Relaxed point defects in BaCaGa4O8 (Imm2)

Each is one defect in a periodic cell, named by the atoms that it adds and removes. Nearby atoms may have rearranged, and its site needn't be the most stable one. Unless it was free, the lattice is the bulk crystal's, which may come from another functional.

Ga in place of one O atom (Ba4Ca4Ga17O31, charge +4, atomic moments summing to 0.6 μB), loosely relaxed in r2SCAN:
56
Lattice="8.2367 0 -5.1586 -8.2367 0 -5.1586 0 9.1856 -5.1586" pbc="T T T"
Ga -2.223 7.721 -13.164
Ga 2.153 7.652 -13.177
O -1.705 6.138 -12.393
O 1.82 6.076 -12.355
Ca -4.104 9.14 -10.637
Ga 1.745 6.109 -10.488
Ga -1.688 6.168 -10.549
Ga 1.743 2.922 -10.338
Ga -1.608 2.981 -10.345
O 0.023 6.427 -9.907
O 2.602 7.605 -9.865
O -5.918 7.568 -9.836
O -2.547 7.63 -9.835
O 5.896 7.675 -9.836
Ba -0.003 9.14 -9.805
O -2.106 4.597 -9.665
O 2.2 4.536 -9.645
O 0.067 2.504 -9.441
Ca -0.145 4.97 -8.147
Ga 2.976 1.054 -8.024
Ga 2.557 7.703 -8.019
Ga -2.62 7.798 -8.01
Ga -2.625 1.487 -7.904
Ba -4.156 4.523 -7.821
Ga 0.058 1.605 -7.715
Ba 4.154 4.636 -7.742
O -4.397 8.464 -7.676
O -1.331 0.172 -7.506
O 1.365 0.205 -7.477
O 4.285 8.09 -7.495
O 1.572 9.16 -7.453
O 1.776 6.186 -7.308
O -1.383 2.801 -7.162
O -2.032 6.232 -7.248
O -4.167 1.838 -7.077
O 4.152 2.004 -7.071
O -6.665 3.039 -7.012
O 6.736 3.092 -7.013
Ga 1.693 6.025 -5.473
Ga -1.808 6.076 -5.406
Ba 0.004 8.986 -5.359
Ca 4.165 0.032 -5.346
Ga 1.703 2.911 -5.344
Ga -1.713 2.992 -5.293
O 2.623 4.468 -5.101
O -2.657 4.516 -4.943
O -0.043 5.951 -4.872
O -5.657 1.399 -4.59
O 5.685 1.55 -4.557
O 0.012 2.907 -4.614
O -2.481 1.527 -4.491
O 2.49 1.492 -4.512
Ca 0.017 4.571 -2.887
Ga 2.372 1.584 -2.662
Ga -2.36 1.677 -2.648
O -1.653 0.035 -2.218

Ga in place of one O atom (Ba4Ca4Ga17O31, charge -2, atomic moments summing to 0.5 μB), loosely relaxed in r2SCAN:
56
Lattice="8.2367 0 -5.1586 -8.2367 0 -5.1586 0 9.1856 -5.1586" pbc="T T T"
Ga -2.372 7.679 -13.096
Ga 2.382 7.677 -13.096
O -1.574 6.167 -12.395
O 1.586 6.164 -12.396
Ga 1.827 3.046 -10.512
Ga -1.823 3.053 -10.511
Ga -1.705 6.092 -10.548
Ga 1.713 6.089 -10.549
O -2.771 4.669 -10.138
O 2.776 4.663 -10.139
O 0.004 6.136 -9.802
O -2.397 7.648 -9.81
O 2.41 7.644 -9.813
O -5.789 7.692 -9.788
O 5.804 7.697 -9.787
Ga 0.001 2.33 -9.22
Ga -2.261 1.615 -8.112
Ga 2.272 1.613 -8.112
Ga -2.456 7.647 -7.976
Ga 2.466 7.646 -7.979
Ca 0.002 4.775 -7.879
Ba -4.124 4.569 -7.64
Ba 4.132 4.568 -7.639
O -4.021 1.617 -7.343
O 4.028 1.62 -7.339
O -6.457 3.116 -7.263
O 6.463 3.118 -7.262
O -4.137 7.481 -7.281
O 4.147 7.478 -7.283
O -1.739 0.037 -7.206
O 1.74 0.035 -7.215
O 1.8 3.226 -7.153
O -1.671 6.188 -7.154
O 1.678 6.189 -7.157
O -1.8 3.229 -7.146
Ca -3.93 0.055 -5.619
Ca 3.945 0.055 -5.616
Ba 0.01 8.905 -5.459
Ga -1.734 3.062 -5.334
Ga 1.742 3.06 -5.339
Ga -1.757 6.121 -5.303
Ga 1.77 6.119 -5.307
Ba 0.005 0.031 -5.091
O -5.32 1.605 -4.726
O 5.322 1.615 -4.726
O 0.004 3.007 -4.706
O -2.509 4.6 -4.661
O 2.522 4.595 -4.667
O 0.007 6.125 -4.73
O -2.338 1.483 -4.628
O 2.345 1.481 -4.633
Ca 0.004 4.533 -2.906
Ga -2.49 1.57 -2.79
Ga 2.499 1.571 -2.795
O -1.638 0.008 -2.28
O 1.645 0.007 -2.289

Ga in place of one Ba atom (Ba3Ca4Ga17O32, charge +1), loosely relaxed in r2SCAN:
56
Lattice="8.2367 0 -5.1586 -8.2367 0 -5.1586 0 9.1856 -5.1586" pbc="T T T"
O -1.835 6.093 -12.402
O 1.874 6.085 -12.369
O -1.773 9.151 -12.332
O 1.819 9.151 -12.294
Ga -1.727 6.061 -10.558
Ca -4.025 9.146 -10.631
Ca 4.019 9.153 -10.636
Ga 1.725 6.052 -10.528
Ga -1.793 2.882 -10.421
Ga 1.785 2.874 -10.395
O -0.007 2.201 -10.137
O -0.009 5.673 -10.07
O -2.514 4.49 -9.968
O 2.449 4.48 -9.867
O -5.622 7.599 -9.774
O 5.61 7.599 -9.794
O -2.22 7.639 -9.746
O 2.221 7.634 -9.725
Ca 0.027 4.626 -7.999
Ga -5.714 7.672 -7.957
Ga 5.734 7.676 -7.978
Ga -2.408 1.523 -7.864
Ga -2.206 7.701 -7.897
Ga 2.23 7.701 -7.877
Ga 2.438 1.523 -7.848
Ba -3.984 4.653 -7.688
Ba 4.013 4.661 -7.651
O -3.946 7.811 -7.357
O 3.975 7.775 -7.335
O 1.604 3.045 -7.192
O -1.58 3.053 -7.215
O -1.584 6.146 -7.166
O -4.123 1.798 -7.129
O 4.156 1.809 -7.135
O -6.812 2.793 -7.114
O 6.833 2.794 -7.132
O 1.598 6.149 -7.146
Ga -1.694 3.101 -5.354
Ga 1.687 3.098 -5.334
Ga -1.695 6.176 -5.295
Ga 1.681 6.182 -5.278
Ba 0.002 0.076 -5.232
O -2.597 4.604 -4.837
O 2.557 4.606 -4.781
O -2.427 1.536 -4.664
O 2.425 1.538 -4.642
O -0.007 2.965 -4.597
O -0.01 6.028 -4.609
O -5.511 1.522 -4.493
O 5.499 1.54 -4.502
Ga -2.534 1.564 -2.86
Ga 2.559 1.564 -2.84
Ca 0.017 4.659 -2.829
O -1.376 0.171 -2.276
O 1.412 0.17 -2.239
Ga 0.008 1.368 -1.581

Ga in place of one Ba atom (Ba3Ca4Ga17O32, charge +2, atomic moments summing to 0.9 μB), loosely relaxed in r2SCAN:
56
Lattice="8.2367 0 -5.1586 -8.2367 0 -5.1586 0 9.1856 -5.1586" pbc="T T T"
O -1.846 6.095 -12.391
O 1.858 6.096 -12.38
O -1.825 9.158 -12.293
O 1.844 9.16 -12.286
Ca -3.983 9.136 -10.658
Ca 3.987 9.135 -10.656
Ga -1.708 6.011 -10.551
Ga 1.707 6.01 -10.542
Ga -1.755 2.904 -10.411
Ga 1.758 2.9 -10.401
O -0.003 5.41 -10.18
O 0 2.144 -10.121
O -2.557 4.468 -9.957
O 2.536 4.467 -9.921
O -5.618 7.631 -9.779
O 5.625 7.631 -9.785
O -2.144 7.609 -9.749
O 2.139 7.61 -9.742
Ca 0.014 4.619 -7.973
Ga 5.73 7.671 -7.954
Ga -5.716 7.671 -7.947
Ga -2.192 7.697 -7.902
Ga 2.203 7.698 -7.897
Ga -2.418 1.535 -7.845
Ga 2.439 1.536 -7.84
Ba -4.006 4.679 -7.642
Ba 4.018 4.677 -7.637
O -3.938 7.771 -7.364
O 3.953 7.773 -7.369
O -1.585 3.057 -7.206
O 1.603 3.054 -7.196
O -1.563 6.155 -7.153
O -4.13 1.81 -7.135
O 4.151 1.807 -7.134
O -6.828 2.791 -7.11
O 6.843 2.789 -7.117
O 1.579 6.155 -7.144
Ga -1.691 3.127 -5.345
Ga 1.694 3.125 -5.336
Ga -1.667 6.199 -5.29
Ga 1.667 6.202 -5.282
Ba 0.002 0.11 -5.249
O -2.562 4.639 -4.804
O 2.548 4.639 -4.775
O -2.471 1.582 -4.655
O 2.474 1.58 -4.646
O -0.001 2.961 -4.6
O -0.002 6.093 -4.568
O -5.523 1.516 -4.504
O 5.53 1.516 -4.507
Ga -2.532 1.575 -2.845
Ga 2.548 1.576 -2.836
Ca 0.011 4.676 -2.808
O -1.382 0.173 -2.293
O 1.405 0.174 -2.269
Ga 0.005 1.354 -1.586

Ga in place of one Ca atom (Ba4Ca3Ga17O32, charge +1), loosely relaxed in r2SCAN:
56
Lattice="8.2367 0 -5.1586 -8.2367 0 -5.1586 0 9.1856 -5.1586" pbc="T T T"
Ba 0.006 9.12 -15.413
Ga 2.386 7.604 -13.049
O -1.729 6.104 -12.4
O 1.648 9.152 -12.398
O 1.542 6.147 -12.267
Ca 4.038 9.133 -10.676
Ga -1.796 3.012 -10.588
Ga -1.798 6.171 -10.586
Ga 1.617 3.083 -10.414
Ga 1.617 6.103 -10.411
O 2.584 4.593 -10.026
O 5.801 7.626 -9.872
O -2.468 7.687 -9.833
O -0.121 3.2 -9.709
O -2.423 4.591 -9.747
O -0.122 5.983 -9.708
O -5.796 7.655 -9.736
O 2.307 7.669 -9.749
Ga -0.819 4.591 -8.486
Ga -2.421 1.566 -7.985
Ga -2.422 7.619 -7.983
Ga 5.858 7.681 -8.013
Ga 2.4 1.505 -7.897
Ga 2.401 7.683 -7.899
Ba 4.015 4.592 -7.826
O -1.523 0.045 -7.462
Ba -4.318 4.593 -7.451
O -1.522 9.138 -7.462
O 4.16 1.449 -7.338
O -1.612 3.176 -7.332
O -1.614 6.007 -7.334
O 4.159 7.737 -7.337
O -4.099 1.75 -7.247
O 1.779 3.071 -7.189
O 6.509 3.079 -7.243
O 1.778 6.116 -7.192
O -4.101 7.436 -7.247
O -6.693 3.041 -7.111
Ca -4.198 0.053 -5.517
Ga -1.674 3.081 -5.433
Ga 1.741 3.071 -5.359
Ga -1.673 6.103 -5.435
Ga 1.74 6.118 -5.362
Ba 0.006 0.067 -5.093
O -2.564 4.592 -4.906
O 5.769 1.496 -4.676
O -2.437 1.556 -4.714
O 0.003 2.968 -4.71
O 2.505 4.595 -4.657
O 0.003 6.217 -4.712
O -5.929 1.518 -4.588
O 2.442 1.532 -4.578
Ca 0.013 4.594 -2.951
Ga -2.377 1.502 -2.855
Ga 2.388 1.585 -2.732
O 1.65 0.036 -2.082

Ga in place of one Ca atom (Ba4Ca3Ga17O32, charge -1), relaxed in r2SCAN:
56
Lattice="8.2367 0 -5.1586 -8.2367 0 -5.1586 0 9.1856 -5.1586" pbc="T T T"
Ga -2.356 7.639 -13.107
Ga 2.359 7.638 -13.106
O -1.644 6.111 -12.362
O 1.646 6.11 -12.361
Ca -4.118 9.182 -10.66
Ca 4.119 9.182 -10.658
Ga -1.712 3.071 -10.504
Ga 1.712 3.07 -10.503
Ga -1.712 6.106 -10.501
Ga 1.712 6.105 -10.5
Ba 0 0.018 -10.241
Ba 0.001 9.164 -10.238
O -2.659 4.588 -10.061
O 2.657 4.587 -10.057
O 0 2.946 -9.845
O 0 6.217 -9.834
O -5.791 7.666 -9.796
O -2.452 7.663 -9.813
O 2.452 7.662 -9.813
O 5.795 7.668 -9.797
Ga -2.444 1.502 -7.96
Ga 2.444 1.502 -7.959
Ga -2.443 7.679 -7.962
Ga 2.444 7.678 -7.962
Ga -0.001 4.603 -7.946
Ba -4.136 4.59 -7.669
Ba 4.135 4.591 -7.671
O -1.537 0.005 -7.389
O 1.537 0.003 -7.391
O -1.536 9.177 -7.392
O 1.536 9.175 -7.392
O -4.163 1.534 -7.29
O 4.163 1.534 -7.289
O -4.16 7.638 -7.287
O 4.162 7.642 -7.291
O -6.589 3.069 -7.206
O -1.83 3.057 -7.22
O 1.828 3.056 -7.219
O 6.588 3.07 -7.208
O -1.82 6.127 -7.221
O 1.826 6.125 -7.219
Ga -1.709 3.047 -5.391
Ga 1.709 3.046 -5.39
Ga -1.705 6.136 -5.39
Ga 1.709 6.134 -5.389
O -5.783 1.515 -4.653
O 5.781 1.517 -4.653
O -0.001 2.9 -4.705
O -2.446 4.592 -4.707
O 2.443 4.589 -4.7
O 0.002 6.28 -4.702
O -2.446 1.514 -4.642
O 2.442 1.51 -4.641
Ca 0.003 4.589 -2.983
Ga -2.358 1.541 -2.793
Ga 2.358 1.54 -2.793

Sn in place of one Ga atom (Ba4Ca4Ga15O32Sn, charge +1), loosely relaxed in r2SCAN:
56
Lattice="8.2367 0 -5.1586 -8.2367 0 -5.1586 0 9.1856 -5.1586" pbc="T T T"
Ga -2.414 7.639 -13.094
Ga 2.37 7.642 -13.11
O -1.617 9.169 -12.469
O -1.724 6.088 -12.36
O 1.648 6.099 -12.404
Ca 4.169 9.119 -10.678
Ca -4.088 9.156 -10.679
Ga 1.706 3.058 -10.575
Ga 1.71 6.124 -10.557
Ga -1.742 3.045 -10.51
Ga -1.748 6.115 -10.511
Ba -0.021 0.016 -10.249
Ba -0.053 9.092 -10.221
O 2.563 4.585 -10.016
O 0 2.978 -9.894
O -0.007 6.215 -9.885
O -2.492 4.58 -9.835
O 2.448 7.648 -9.822
O 5.837 7.645 -9.783
O -5.81 7.706 -9.803
O -2.453 7.657 -9.783
Ca -0.08 4.615 -8.155
Ga 2.406 1.487 -8.043
Ga 2.382 7.619 -7.977
Ga -2.4 1.528 -7.933
Ga -2.429 7.64 -7.936
Ba 4.132 4.627 -7.776
Ba -4.094 4.603 -7.572
O 1.538 0.007 -7.393
O 1.526 9.138 -7.38
O -6.57 3.06 -7.278
O 1.64 3.057 -7.349
O -4.15 7.563 -7.278
O 4.093 7.569 -7.293
O -1.648 9.184 -7.31
O -4.11 1.61 -7.239
O 4.06 1.633 -7.244
O -1.652 3.049 -7.193
O 6.502 3.089 -7.199
O -1.684 6.114 -7.212
O 1.662 6.078 -7.242
Ga -1.768 3.024 -5.357
Sn 1.775 3.043 -5.384
Ga -1.685 6.116 -5.368
Ga 1.731 6.194 -5.403
O -2.539 4.587 -4.794
O 2.688 4.689 -4.831
O -5.79 1.51 -4.717
O 0.034 6.089 -4.705
O 2.493 1.406 -4.578
O -2.461 1.5 -4.599
O 5.786 1.502 -4.621
O -0.042 2.955 -4.638
Ca -0.063 4.609 -2.869
Ga -2.445 1.541 -2.751
Ga 2.411 1.476 -2.703

Sn in place of one Ga atom (Ba4Ca4Ga15O32Sn, charge -1), loosely relaxed in r2SCAN:
56
Lattice="8.2367 0 -5.1586 -8.2367 0 -5.1586 0 9.1856 -5.1586" pbc="T T T"
Ga -2.382 7.627 -13.103
Ga 2.374 7.712 -13.114
O -1.588 9.169 -12.506
O -1.67 6.095 -12.365
O 1.534 6.254 -12.396
Ca -4.087 9.137 -10.684
Ga -1.807 3.053 -10.553
Ga 1.706 6.156 -10.572
Ca 4.07 9.169 -10.621
Ga -1.729 6.086 -10.518
Ba 0.007 0.057 -10.251
Ga 1.761 3.099 -10.3
O 2.779 4.717 -10.289
Ba -0.005 9.142 -10.186
O -0.096 2.987 -9.94
O -2.624 4.589 -9.936
O 0.002 6.107 -9.845
O -2.414 7.643 -9.787
O 5.756 7.636 -9.792
O -5.775 7.665 -9.797
O 2.374 7.674 -9.756
O 1.888 3.296 -8.317
Ga 2.432 1.561 -8.101
Ca -0.046 4.546 -8.111
Ga -2.411 1.528 -7.937
Ba 4.131 4.628 -7.86
Ga -2.436 7.635 -7.935
Ga 2.372 7.614 -7.905
Ba -4.164 4.557 -7.52
O 1.563 0.086 -7.384
O -1.574 9.166 -7.374
O 4.085 1.526 -7.263
O -4.151 7.582 -7.26
O 4.118 7.565 -7.304
O 1.527 9.118 -7.301
O -4.087 1.624 -7.186
O -1.596 3.007 -7.174
O 6.455 3.09 -7.244
O -1.698 6.102 -7.223
O 1.7 6.056 -7.151
O -6.596 3.052 -7.055
Sn 1.795 2.975 -5.495
Ga -1.71 6.127 -5.377
Ga -1.702 2.991 -5.324
Ga 1.707 6.12 -5.296
O -5.795 1.342 -4.811
O -2.503 4.563 -4.825
O -0.027 6.218 -4.678
O -2.499 1.48 -4.619
O 5.743 1.504 -4.627
O -0.046 2.823 -4.528
O 2.504 1.403 -4.402
O 2.353 4.638 -4.411
Ca 0.077 4.554 -2.896
Ga -2.435 1.511 -2.774
Ga 2.374 1.524 -2.575

Sn in place of one Ga atom (Ba4Ca4Ga15O32Sn, atomic moments summing to 0.7 μB), loosely relaxed in r2SCAN:
56
Lattice="8.2367 0 -5.1586 -8.2367 0 -5.1586 0 9.1856 -5.1586" pbc="T T T"
Ga 2.393 7.647 -13.085
Ga -2.389 7.65 -13.102
O -1.657 6.112 -12.385
O 1.6 6.169 -12.328
Ca 4.102 9.13 -10.687
Ga -1.779 3.072 -10.558
Ga 1.659 3.063 -10.535
Ga -1.746 6.112 -10.534
Ga 1.675 6.119 -10.499
Ba -0.005 9.133 -10.266
Ba -0.045 0.034 -10.215
O -2.64 4.599 -9.99
O 2.577 4.581 -10.033
O -0.059 3.035 -9.877
O -0.036 6.173 -9.816
O 2.437 7.617 -9.751
O 5.723 7.65 -9.79
O -2.441 7.669 -9.811
O -5.796 7.775 -9.767
Ca -0.038 4.589 -8.082
Ga -2.431 1.543 -7.976
Ga 2.415 1.504 -8.045
Ga -2.41 7.635 -7.964
Ga 2.413 7.61 -7.909
Ba 4.193 4.615 -7.814
Ba -4.122 4.595 -7.517
O -1.559 0.017 -7.412
O 1.648 3.074 -7.438
O -1.574 9.163 -7.367
O 1.599 0.017 -7.334
O 4.124 1.528 -7.348
O -1.69 3.074 -7.253
O 6.559 3.079 -7.254
O -4.121 7.518 -7.268
O 4.137 7.576 -7.25
O 1.566 9.101 -7.255
O -4.119 1.602 -7.237
O -6.609 3.024 -7.225
O 1.729 6.049 -7.16
O -1.68 6.105 -7.226
Ca -4.097 0.002 -5.502
Ga -1.623 3.038 -5.408
Sn 2.108 3.094 -5.411
Ga -1.714 6.165 -5.382
Ga 1.699 6.252 -5.326
O 0.134 3.029 -4.839
O -2.454 4.575 -4.815
O -5.822 1.508 -4.723
O -2.358 1.516 -4.66
O 5.746 1.525 -4.668
O -0.03 6.37 -4.692
O 2.389 1.27 -4.517
O 2.34 4.829 -4.364
Ca 0.08 4.626 -3.006
Ga -2.372 1.523 -2.807
Ga 2.378 1.457 -2.677
